Relaxed structures: P63/mmc Cr2AlC(0001) on Fm-3m TiN(100)

15 cells of Cr2AlC(0001) on 12 of TiN(100), with [11-20] along [001]; the film is strained by +3.8% and −0.1% in the plane and −1.5% along its normal. The learned potential PET-MAD placed the film on the substrate, for up to three pairs of terminations. DFT then relaxed up to 6 Å on each side of the interface, with the rest of the substrate held and the rest of the film rigid, and the same atoms of each slab alone.

The interface (30 Al, 30 C, 60 Cr, 72 N and 72 Ti atoms), relaxed in r2SCAN+rVV10:
264
Lattice="5.9858 5.9858 0 -11.9716 5.9858 0 0 0 38.4" pbc="T T F"
N -5.984 2.993 7.615
N -2.991 2.993 7.615
N 0.001 2.992 7.615
N -11.97 5.985 7.615
N -8.977 5.985 7.615
N -5.984 5.985 7.615
N -2.991 5.985 7.615
N 0.001 5.985 7.615
N 2.994 5.985 7.615
N -8.977 8.978 7.615
N -5.984 8.978 7.615
N -2.992 8.978 7.615
Ti -1.496 1.494 7.797
Ti -7.482 4.487 7.797
Ti -4.489 4.487 7.797
Ti -1.496 4.487 7.797
Ti 1.497 4.487 7.797
Ti -10.475 7.48 7.797
Ti -7.482 7.48 7.797
Ti -4.489 7.48 7.797
Ti -1.496 7.48 7.797
Ti 1.497 7.48 7.797
Ti -7.482 10.473 7.797
Ti -4.489 10.473 7.797
N -1.497 1.495 9.778
N 1.496 1.495 9.778
Ti -2.995 2.991 9.798
Ti -0.002 2.991 9.798
Ti 2.991 2.991 9.798
N -7.482 4.488 9.778
N -4.49 4.488 9.778
N -1.497 4.488 9.778
N 1.496 4.488 9.778
N 4.489 4.488 9.778
Ti -8.981 5.984 9.798
Ti -5.988 5.984 9.798
Ti -2.995 5.984 9.798
Ti -0.002 5.984 9.798
Ti 2.991 5.984 9.798
Ti 5.984 5.984 9.798
N -7.482 7.481 9.778
N -4.49 7.48 9.778
N -1.497 7.481 9.778
N 1.496 7.481 9.778
Ti -5.988 8.977 9.798
Ti -2.995 8.977 9.798
Ti -0.002 8.977 9.798
N -4.49 10.473 9.778
Ti -1.499 1.496 11.878
Ti 1.494 1.496 11.878
N -2.993 2.992 11.908
N 0 2.992 11.908
N 2.992 2.992 11.908
Ti -7.485 4.489 11.878
Ti -4.492 4.489 11.878
Ti -1.499 4.489 11.878
Ti 1.494 4.489 11.878
Ti 4.487 4.489 11.878
N -8.979 5.984 11.908
N -5.986 5.984 11.908
N -2.993 5.984 11.908
N 0 5.984 11.908
N 2.992 5.984 11.908
N 5.985 5.984 11.908
Ti -7.485 7.482 11.878
Ti -4.492 7.482 11.878
Ti -1.499 7.482 11.878
Ti 1.494 7.482 11.878
N -5.986 8.977 11.908
N -2.993 8.977 11.908
N 0 8.977 11.908
Ti -4.492 10.475 11.878
Ti -0.01 0.01 14.012
N -1.5 1.496 14.018
N 1.491 1.495 14.004
Ti -2.992 2.988 14.02
Ti -0.014 2.994 14.023
Ti 2.989 2.992 14.02
N -7.483 4.487 13.995
N -4.488 4.487 14.011
N -1.501 4.488 14.009
N 1.492 4.491 13.997
N 4.487 4.492 14.004
Ti -8.971 5.994 14.011
Ti -5.982 5.976 14.019
Ti -2.988 5.977 14.017
Ti -0.002 5.988 14.024
Ti 2.99 5.995 14.022
N -7.479 7.478 13.987
N -4.488 7.48 13.995
N -1.497 7.478 13.997
N 1.496 7.484 14.009
Ti -5.997 8.97 14.012
Ti -2.987 8.974 14.006
Ti 0.007 8.971 14.017
N -4.498 10.48 13.997
N -0.022 0.018 16.146
Ti -1.518 1.519 16.132
Ti 1.483 1.485 16.124
N 0.001 2.991 16.148
Ti -7.49 4.481 16.104
Ti -4.464 4.462 16.12
Ti -1.504 4.474 16.134
Ti 1.504 4.476 16.092
Ti 4.499 4.498 16.127
N -8.979 5.988 16.11
N -5.973 5.972 16.125
N -2.992 5.98 16.137
N 0.003 5.981 16.135
N 2.993 5.982 16.146
Ti -7.464 7.463 16.094
Ti -4.486 7.489 16.106
Ti -1.499 7.482 16.092
Ti 1.509 7.488 16.132
N -8.966 8.965 16.103
N -5.99 8.977 16.112
N -3.006 8.989 16.095
N 0.003 8.975 16.137
Ti -4.52 10.503 16.13
N -2.995 2.993 16.187
Ti -8.951 8.948 18.137
Ti -3.025 9.011 18.128
Ti 0.043 3.058 18.228
N 1.535 4.448 18.229
N -7.554 4.468 18.236
Ti -5.929 5.924 18.188
Ti 2.926 5.939 18.229
Ti -8.96 5.989 18.161
Ti -2.943 6.039 18.216
Ti 0.003 5.982 18.196
N -1.53 7.514 18.225
N -4.468 7.551 18.235
Ti -0.053 8.926 18.215
Ti -5.989 8.958 18.165
N -4.562 10.545 18.17
Ti -0.075 0.074 18.29
N -1.472 4.524 18.272
N -7.41 7.408 18.271
N -10.402 7.487 18.273
N 1.461 7.457 18.272
N -7.49 10.4 18.271
Ti -3.004 3 18.447
N -1.505 1.503 18.499
N -4.514 4.513 18.546
Cr -4.916 10.898 20.101
Cr 1.739 4.247 20.25
Cr -8.263 4.442 20.243
Cr -1.688 7.675 20.248
Cr -4.437 8.256 20.239
Cr -1.129 4.842 20.3
Cr 1.142 7.116 20.301
Cr -9.511 7.457 20.268
Cr -7.464 9.514 20.264
Cr -6.673 6.673 20.362
Cr -0.387 2.153 20.489
Cr -5.585 3.805 20.469
Cr -3.803 5.579 20.469
Cr 3.83 6.372 20.488
C -0.232 0.229 20.737
Cr -2.987 2.985 20.771
C -9.595 5.631 21.248
C -5.631 9.591 21.241
C 1.323 2.603 21.343
C 3.379 4.661 21.344
C 0.571 5.414 21.259
C -7.864 7.863 21.286
C -2.852 8.838 21.286
C -6.89 4.981 21.4
C -2.16 6.117 21.378
C -4.98 6.888 21.399
C -0.133 8.146 21.38
C -1.376 3.376 21.607
C 2.608 7.36 21.608
C -4.158 4.155 21.709
Cr -10.984 6.805 22.206
Cr -6.807 10.98 22.204
Cr -4.044 10.026 22.347
Cr 2.954 3.029 22.362
Cr 0.261 3.824 22.427
Cr 2.161 5.722 22.429
Cr -8.192 6.184 22.363
Cr -0.548 6.53 22.378
Cr -3.329 7.329 22.414
Cr -6.183 8.191 22.36
Cr -1.345 9.314 22.414
Cr -5.41 5.41 22.538
Cr -1.76 1.758 22.64
Cr -4.641 2.523 22.611
Cr -2.521 4.638 22.61
Al -0.064 2.111 24.502
Al -5.79 3.762 24.55
Al 1.85 4.134 24.515
Al -8.538 4.544 24.472
Al -0.899 4.946 24.542
Al -3.762 5.788 24.549
Al 3.875 6.047 24.502
Al -6.587 6.586 24.509
Al 1.039 6.883 24.543
Al -9.349 7.324 24.458
Al -1.733 7.718 24.494
Al -4.546 8.535 24.472
Al -7.325 9.347 24.457
Al -5.339 11.321 24.454
Al -2.941 2.941 24.572
Cr -1.759 1.758 26.567
Cr -4.553 2.557 26.567
Cr 0.236 3.754 26.567
Cr -2.557 4.552 26.567
Cr -5.351 5.35 26.567
Cr 2.231 5.749 26.567
Cr -8.144 6.148 26.567
Cr -0.562 6.547 26.567
Cr -10.938 6.946 26.567
Cr -3.356 7.345 26.567
Cr -6.149 8.143 26.567
Cr -8.942 8.941 26.567
Cr -1.36 9.341 26.567
Cr -4.154 10.139 26.567
Cr -6.947 10.937 26.567
C -0.569 0.567 27.63
C 1.427 2.562 27.63
C -1.367 3.361 27.63
C -4.16 4.159 27.63
C 3.422 4.558 27.63
C -6.954 4.957 27.63
C 0.629 5.356 27.63
C -9.747 5.755 27.63
C -2.165 6.154 27.63
C -4.958 6.952 27.63
C 2.624 7.351 27.63
C -7.752 7.75 27.63
C -0.17 8.149 27.63
C -2.963 8.947 27.63
C -5.756 9.745 27.63
Cr -0.173 2.167 28.666
Cr -2.967 2.966 28.666
Cr -5.76 3.764 28.666
Cr 1.822 4.163 28.666
Cr -8.553 4.562 28.666
Cr -0.971 4.961 28.666
Cr -3.765 5.759 28.666
Cr 3.817 6.158 28.666
Cr -6.558 6.557 28.666
Cr 1.024 6.956 28.666
Cr -9.351 7.355 28.666
Cr -1.769 7.754 28.666
Cr -4.563 8.552 28.666
Cr -7.356 9.35 28.666
Cr -5.361 11.346 28.666
Al -1.768 1.779 30.814
Al -4.562 2.577 30.814
Al 0.227 3.774 30.814
Al -2.566 4.572 30.814
Al -5.36 5.37 30.814
Al 2.222 5.769 30.814
Al -8.153 6.168 30.814
Al -0.571 6.567 30.814
Al -10.947 6.966 30.814
Al -3.365 7.365 30.814
Al -6.158 8.164 30.814
Al -8.951 8.962 30.814
Al -1.369 9.361 30.814
Al -4.163 10.159 30.814
Al -6.956 10.957 30.814

The strained slab of P63/mmc Cr2AlC(0001) alone (30 Al, 30 C and 60 Cr atoms), relaxed in r2SCAN+rVV10:
120
Lattice="5.9858 5.9858 0 -11.9716 5.9858 0 0 0 24" pbc="T T F"
Cr -0.175 2.166 6.789
Cr -2.969 2.964 6.789
Cr -5.762 3.763 6.789
Cr 1.82 4.161 6.79
Cr -8.555 4.56 6.789
Cr -0.973 4.959 6.789
Cr -3.767 5.758 6.789
Cr 3.816 6.156 6.79
Cr -6.56 6.555 6.789
Cr 1.022 6.954 6.79
Cr -9.354 7.353 6.788
Cr -1.772 7.753 6.789
Cr -4.565 8.551 6.789
Cr -7.359 9.349 6.789
Cr -5.363 11.344 6.789
C -0.57 0.566 7.772
C 1.425 2.561 7.772
C -1.369 3.36 7.772
C -4.162 4.158 7.772
C 3.42 4.557 7.772
C -6.956 4.956 7.772
C 0.626 5.355 7.772
C -9.749 5.754 7.772
C -2.167 6.153 7.772
C -4.961 6.951 7.772
C 2.622 7.35 7.772
C -7.754 7.749 7.771
C -0.172 8.148 7.772
C -2.965 8.947 7.772
C -5.759 9.745 7.772
Cr -1.77 1.763 8.843
Cr -4.564 2.561 8.843
Cr 0.225 3.758 8.843
Cr -2.569 4.556 8.843
Cr -5.362 5.355 8.843
Cr 2.22 5.753 8.843
Cr -8.155 6.153 8.843
Cr -0.573 6.552 8.843
Cr -10.948 6.951 8.843
Cr -3.367 7.35 8.843
Cr -6.16 8.148 8.843
Cr -8.953 8.946 8.843
Cr -1.371 9.345 8.843
Cr -4.165 10.143 8.843
Cr -6.958 10.942 8.844
Al -0.158 2.149 10.915
Al -2.951 2.947 10.915
Al -5.744 3.745 10.915
Al 1.838 4.144 10.915
Al -8.538 4.543 10.915
Al -0.956 4.942 10.915
Al -3.749 5.74 10.915
Al 3.833 6.139 10.915
Al -6.543 6.538 10.915
Al 1.039 6.938 10.915
Al -9.336 7.337 10.915
Al -1.754 7.736 10.915
Al -4.547 8.534 10.915
Al -7.341 9.332 10.915
Al -5.345 11.327 10.915
Cr -1.767 1.762 12.978
Cr -4.561 2.56 12.978
Cr 0.228 3.757 12.978
Cr -2.565 4.555 12.978
Cr -5.359 5.354 12.978
Cr 2.223 5.753 12.978
Cr -8.152 6.152 12.978
Cr -0.57 6.551 12.978
Cr -10.946 6.95 12.978
Cr -3.364 7.349 12.978
Cr -6.157 8.147 12.978
Cr -8.95 8.945 12.978
Cr -1.368 9.344 12.978
Cr -4.162 10.142 12.978
Cr -6.955 10.94 12.978
C -0.577 0.571 14.041
C 1.419 2.566 14.041
C -1.375 3.364 14.041
C -4.168 4.162 14.041
C 3.414 4.561 14.041
C -6.962 4.96 14.041
C 0.621 5.359 14.041
C -9.755 5.758 14.041
C -2.173 6.157 14.041
C -4.966 6.956 14.041
C 2.616 7.355 14.041
C -7.76 7.754 14.041
C -0.178 8.153 14.041
C -2.971 8.951 14.041
C -5.764 9.749 14.041
Cr -0.181 2.171 15.077
Cr -2.975 2.969 15.077
Cr -5.768 3.767 15.077
Cr 1.814 4.166 15.077
Cr -8.561 4.565 15.077
Cr -0.979 4.964 15.077
Cr -3.773 5.763 15.077
Cr 3.809 6.162 15.077
Cr -6.566 6.561 15.077
Cr 1.016 6.96 15.077
Cr -9.359 7.359 15.077
Cr -1.777 7.758 15.077
Cr -4.571 8.556 15.077
Cr -7.364 9.354 15.077
Cr -5.369 11.349 15.077
Al -1.776 1.782 17.226
Al -4.57 2.58 17.226
Al 0.219 3.777 17.226
Al -2.574 4.576 17.226
Al -5.368 5.374 17.226
Al 2.214 5.773 17.226
Al -8.161 6.172 17.226
Al -0.579 6.571 17.226
Al -10.955 6.97 17.226
Al -3.373 7.369 17.226
Al -6.166 8.167 17.226
Al -8.959 8.965 17.226
Al -1.377 9.364 17.226
Al -4.171 10.162 17.226
Al -6.964 10.96 17.226

The interface (30 Al, 30 C, 60 Cr, 72 N and 72 Ti atoms), relaxed in r2SCAN+rVV10:
264
Lattice="5.9858 5.9858 0 -11.9716 5.9858 0 0 0 38.4" pbc="T T F"
N -5.984 2.993 7.4
N -2.991 2.993 7.4
N 0.001 2.992 7.4
N -11.97 5.985 7.4
N -8.977 5.985 7.4
N -5.984 5.985 7.4
N -2.991 5.985 7.4
N 0.001 5.985 7.4
N 2.994 5.985 7.4
N -8.977 8.978 7.4
N -5.984 8.978 7.4
N -2.992 8.978 7.4
Ti -1.496 1.494 7.582
Ti -7.482 4.487 7.582
Ti -4.489 4.487 7.582
Ti -1.496 4.487 7.582
Ti 1.497 4.487 7.582
Ti -10.475 7.48 7.582
Ti -7.482 7.48 7.582
Ti -4.489 7.48 7.582
Ti -1.496 7.48 7.582
Ti 1.497 7.48 7.582
Ti -7.482 10.473 7.582
Ti -4.489 10.473 7.582
N -1.497 1.495 9.563
N 1.496 1.495 9.563
Ti -2.995 2.991 9.583
Ti -0.002 2.991 9.583
Ti 2.991 2.991 9.583
N -7.482 4.488 9.563
N -4.49 4.488 9.563
N -1.497 4.488 9.563
N 1.496 4.488 9.563
N 4.489 4.488 9.563
Ti -8.981 5.984 9.583
Ti -5.988 5.984 9.583
Ti -2.995 5.984 9.583
Ti -0.002 5.984 9.583
Ti 2.991 5.984 9.583
Ti 5.984 5.984 9.583
N -7.482 7.481 9.563
N -4.49 7.48 9.563
N -1.497 7.481 9.563
N 1.496 7.481 9.563
Ti -5.988 8.977 9.583
Ti -2.995 8.977 9.583
Ti -0.002 8.977 9.583
N -4.49 10.473 9.563
Ti -1.499 1.496 11.663
Ti 1.494 1.496 11.663
N -2.993 2.992 11.693
N 0 2.992 11.693
N 2.992 2.992 11.693
Ti -7.485 4.489 11.663
Ti -4.492 4.489 11.663
Ti -1.499 4.489 11.663
Ti 1.494 4.489 11.663
Ti 4.487 4.489 11.663
N -8.979 5.984 11.693
N -5.986 5.984 11.693
N -2.993 5.984 11.693
N 0 5.984 11.693
N 2.992 5.984 11.693
N 5.985 5.984 11.693
Ti -7.485 7.482 11.663
Ti -4.492 7.482 11.663
Ti -1.499 7.482 11.663
Ti 1.494 7.482 11.663
N -5.986 8.977 11.693
N -2.993 8.977 11.693
N 0 8.977 11.693
Ti -4.492 10.475 11.663
N -1.496 1.494 13.785
N 1.496 1.496 13.774
Ti -2.999 2.994 13.81
Ti -0.003 2.993 13.819
N -7.484 4.49 13.769
N -4.492 4.488 13.766
N -1.5 4.489 13.768
N 1.494 4.49 13.771
N 4.49 4.49 13.793
Ti -8.982 5.975 13.815
Ti -5.983 5.989 13.797
Ti -2.998 5.991 13.797
Ti -0.006 5.991 13.804
Ti 2.998 5.983 13.827
N -7.484 7.482 13.768
N -4.494 7.482 13.773
N -1.499 7.483 13.768
N 1.497 7.482 13.77
Ti -8.977 8.979 13.822
Ti -5.981 8.983 13.824
Ti -3.002 8.977 13.807
Ti -0.007 8.981 13.797
N -4.491 10.476 13.793
Ti -5.978 11.962 13.835
Ti -1.509 1.5 15.943
Ti 1.484 1.487 15.907
N -5.987 2.994 15.92
N -2.995 2.994 15.922
N -0.004 2.996 15.924
N 2.993 2.997 15.924
Ti -7.487 4.479 15.906
Ti -4.495 4.502 15.899
Ti -1.502 4.488 15.903
Ti 1.503 4.492 15.903
Ti 4.5 4.509 15.947
N -8.978 5.983 15.929
N -5.99 5.987 15.921
N -2.993 5.985 15.925
N -0.003 5.986 15.922
N 2.992 5.986 15.931
Ti -7.48 7.487 15.896
Ti -4.476 7.483 15.909
Ti -1.498 7.474 15.904
Ti 1.49 7.492 15.909
N -5.988 8.977 15.946
N -2.988 8.977 15.944
Ti -4.49 10.459 15.945
N -11.969 5.984 15.951
N -7.477 4.498 17.95
N 1.499 1.503 18.009
Ti -5.992 3.023 18.022
Ti -3.036 3.031 18.005
Ti 0.003 3.017 17.996
N -4.495 4.492 17.955
N -1.497 4.488 17.985
N 1.499 4.49 17.997
Ti -11.929 6.022 18.026
Ti -8.937 6 18
Ti -6.005 5.991 18.014
Ti -3.003 5.964 18.018
Ti -0.001 5.99 18.006
Ti 2.954 5.989 18.005
N -7.497 7.486 17.957
N -4.488 7.478 17.989
N -1.488 7.474 17.976
N 1.492 7.483 17.993
Ti -5.995 8.911 18.004
Ti -2.931 8.936 18.016
Ti -8.997 8.954 17.989
N -1.513 1.509 18.117
N 4.508 4.507 18.188
N -4.472 10.434 18.198
Al 4.659 4.779 20.343
Al -4.42 10.215 20.325
Al -1.983 1.647 20.456
Al -4.733 2.461 20.638
Al 0.762 0.826 20.655
Al 0.074 3.559 20.73
Al -2.781 4.357 20.658
Al -5.544 5.187 20.686
Al 2.071 5.654 20.685
Al -8.259 5.982 20.703
Al -0.66 6.353 20.721
Al -3.516 7.074 20.654
Al -6.301 7.938 20.666
Al -9.112 8.706 20.739
Al -1.458 9.199 20.651
Cr -5.945 9.622 22.631
Cr -0.8 0.441 22.66
Cr 1.247 2.388 22.702
Cr -1.561 3.218 22.698
Cr -4.351 4.02 22.706
Cr 3.237 4.404 22.673
Cr -7.137 4.79 22.704
Cr 0.463 5.18 22.719
Cr -9.95 5.592 22.658
Cr -2.327 5.993 22.717
Cr -5.121 6.805 22.7
Cr 2.413 7.221 22.692
Cr -7.916 7.582 22.695
Cr -0.36 7.987 22.714
Cr -3.152 8.786 22.654
C -0.372 2.002 23.727
C -3.159 2.819 23.742
C 1.656 3.992 23.743
C -8.752 4.4 23.71
C 3.618 6.013 23.718
C -6.73 6.398 23.743
C -9.533 7.18 23.727
C -1.959 7.602 23.733
C -4.752 8.419 23.7
C -7.525 9.204 23.704
C -5.569 11.205 23.691
C -5.947 3.607 23.751
C -1.146 4.793 23.754
C -3.94 5.609 23.751
C 0.845 6.799 23.75
Cr -1.963 1.613 24.778
Cr -4.753 2.417 24.793
Cr 0.048 3.592 24.788
Cr -2.751 4.409 24.794
Cr -5.546 5.211 24.791
Cr 2.045 5.6 24.786
Cr -8.345 5.996 24.774
Cr -0.75 6.397 24.796
Cr -11.141 6.79 24.768
Cr -3.55 7.218 24.778
Cr -6.337 8.016 24.765
Cr -9.123 8.788 24.774
Cr -1.574 9.195 24.779
Cr -4.36 9.998 24.752
Cr -7.141 10.795 24.756
Al -0.772 0.43 26.843
Al 1.223 2.426 26.843
Al -1.57 3.224 26.843
Al -4.364 4.022 26.843
Al 3.218 4.421 26.843
Al -7.157 4.82 26.843
Al 0.425 5.219 26.843
Al -9.951 5.618 26.843
Al -2.369 6.017 26.843
Al -5.162 6.815 26.843
Al 2.42 7.214 26.843
Al -7.955 7.613 26.843
Al -0.373 8.012 26.843
Al -3.167 8.81 26.843
Al -5.96 9.609 26.843
Cr -1.961 1.625 28.925
Cr -4.754 2.423 28.925
Cr 0.034 3.62 28.925
Cr -2.759 4.418 28.925
Cr -5.552 5.217 28.925
Cr 2.03 5.616 28.925
Cr -8.346 6.015 28.925
Cr -0.764 6.414 28.925
Cr -11.139 6.813 28.925
Cr -3.557 7.212 28.925
Cr -6.35 8.01 28.925
Cr -9.144 8.808 28.925
Cr -1.562 9.207 28.925
Cr -4.355 10.005 28.925
Cr -7.149 10.803 28.925
C -0.362 2.019 30.003
C -3.156 2.817 30.003
C -5.949 3.615 30.003
C 1.633 4.014 30.003
C -8.742 4.413 30.003
C -1.16 4.812 30.003
C -3.954 5.61 30.003
C 3.628 6.009 30.003
C -6.747 6.408 30.003
C 0.835 6.807 30.003
C -9.541 7.206 30.003
C -1.958 7.605 30.003
C -4.752 8.403 30.003
C -7.545 9.202 30.003
C -5.55 11.197 30.003
Cr -0.753 0.413 30.974
Cr 1.242 2.408 30.974
Cr -1.551 3.206 30.974
Cr -4.345 4.005 30.974
Cr 3.238 4.404 30.974
Cr -7.138 4.803 30.974
Cr 0.444 5.202 30.974
Cr -9.931 5.601 30.974
Cr -2.349 6 30.974
Cr -5.143 6.798 30.974
Cr 2.439 7.197 30.974
Cr -7.936 7.596 30.974
Cr -0.354 7.995 30.974
Cr -3.147 8.793 30.974
Cr -5.941 9.591 30.974

The strained slab of P63/mmc Cr2AlC(0001) alone (30 Al, 30 C and 60 Cr atoms), relaxed in r2SCAN+rVV10:
120
Lattice="5.9858 5.9858 0 -11.9716 5.9858 0 0 0 24" pbc="T T F"
Al -1.922 1.609 6.889
Al -4.715 2.4 6.883
Al 0.073 3.604 6.889
Al -2.719 4.395 6.883
Al -5.506 5.203 6.882
Al 2.069 5.6 6.889
Al -8.31 5.993 6.883
Al -0.724 6.39 6.883
Al -11.097 6.804 6.887
Al -3.511 7.199 6.882
Al -6.315 7.988 6.883
Al -9.101 8.799 6.887
Al -1.516 9.194 6.882
Al -4.32 9.983 6.883
Al -7.106 10.795 6.887
Cr -0.727 0.414 8.942
Cr 1.268 2.409 8.942
Cr -1.525 3.205 8.942
Cr -4.319 4.003 8.938
Cr 3.264 4.405 8.942
Cr -7.112 4.804 8.937
Cr 0.47 5.2 8.942
Cr -9.907 5.601 8.938
Cr -2.323 5.998 8.937
Cr -5.117 6.799 8.937
Cr 2.466 7.196 8.942
Cr -7.912 7.596 8.938
Cr -0.328 7.993 8.938
Cr -3.121 8.794 8.937
Cr -5.917 9.591 8.938
C -0.33 2.012 9.988
C -3.124 2.81 9.986
C -5.917 3.608 9.983
C 1.665 4.007 9.988
C -8.711 4.407 9.983
C -1.129 4.805 9.986
C -3.922 5.604 9.982
C 3.661 6.003 9.988
C -6.715 6.402 9.983
C 0.866 6.8 9.986
C -9.509 7.2 9.985
C -1.927 7.599 9.982
C -4.72 8.397 9.983
C -7.513 9.195 9.985
C -5.518 11.19 9.985
Cr -1.928 1.615 11.033
Cr -4.722 2.413 11.031
Cr 0.067 3.61 11.033
Cr -2.727 4.408 11.031
Cr -5.519 5.206 11.029
Cr 2.063 5.605 11.033
Cr -8.312 6.003 11.03
Cr -0.732 6.403 11.031
Cr -11.105 6.801 11.032
Cr -3.523 7.201 11.029
Cr -6.317 7.999 11.03
Cr -9.109 8.797 11.032
Cr -1.528 9.197 11.029
Cr -4.322 9.994 11.03
Cr -7.114 10.792 11.032
Al -0.744 0.43 13.095
Al 1.251 2.425 13.095
Al -1.543 3.223 13.095
Al -4.336 4.021 13.095
Al 3.246 4.42 13.095
Al -7.129 4.819 13.095
Al 0.453 5.218 13.095
Al -9.923 5.617 13.095
Al -2.341 6.016 13.095
Al -5.134 6.815 13.095
Al 2.448 7.214 13.095
Al -7.928 7.613 13.095
Al -0.345 8.012 13.095
Al -3.139 8.81 13.095
Al -5.932 9.608 13.095
Cr -1.933 1.625 15.177
Cr -4.726 2.423 15.177
Cr 0.062 3.62 15.177
Cr -2.731 4.418 15.177
Cr -5.524 5.216 15.177
Cr 2.058 5.615 15.177
Cr -8.318 6.014 15.177
Cr -0.736 6.413 15.177
Cr -11.111 6.812 15.177
Cr -3.529 7.211 15.177
Cr -6.323 8.009 15.177
Cr -9.116 8.807 15.177
Cr -1.534 9.207 15.177
Cr -4.327 10.005 15.177
Cr -7.121 10.803 15.177
C -0.334 2.018 16.254
C -3.128 2.816 16.254
C -5.921 3.614 16.254
C 1.661 4.013 16.254
C -8.715 4.412 16.254
C -1.132 4.811 16.254
C -3.926 5.609 16.254
C 3.656 6.009 16.254
C -6.719 6.408 16.254
C 0.863 6.807 16.254
C -9.513 7.206 16.254
C -1.931 7.605 16.254
C -4.724 8.403 16.254
C -7.517 9.201 16.254
C -5.522 11.196 16.254
Cr -0.725 0.412 17.226
Cr 1.27 2.408 17.226
Cr -1.523 3.206 17.226
Cr -4.317 4.004 17.226
Cr 3.265 4.403 17.226
Cr -7.11 4.802 17.226
Cr 0.472 5.201 17.226
Cr -9.903 5.6 17.226
Cr -2.321 5.999 17.226
Cr -5.115 6.797 17.226
Cr 2.467 7.196 17.226
Cr -7.908 7.595 17.226
Cr -0.326 7.994 17.226
Cr -3.119 8.793 17.226
Cr -5.913 9.591 17.226
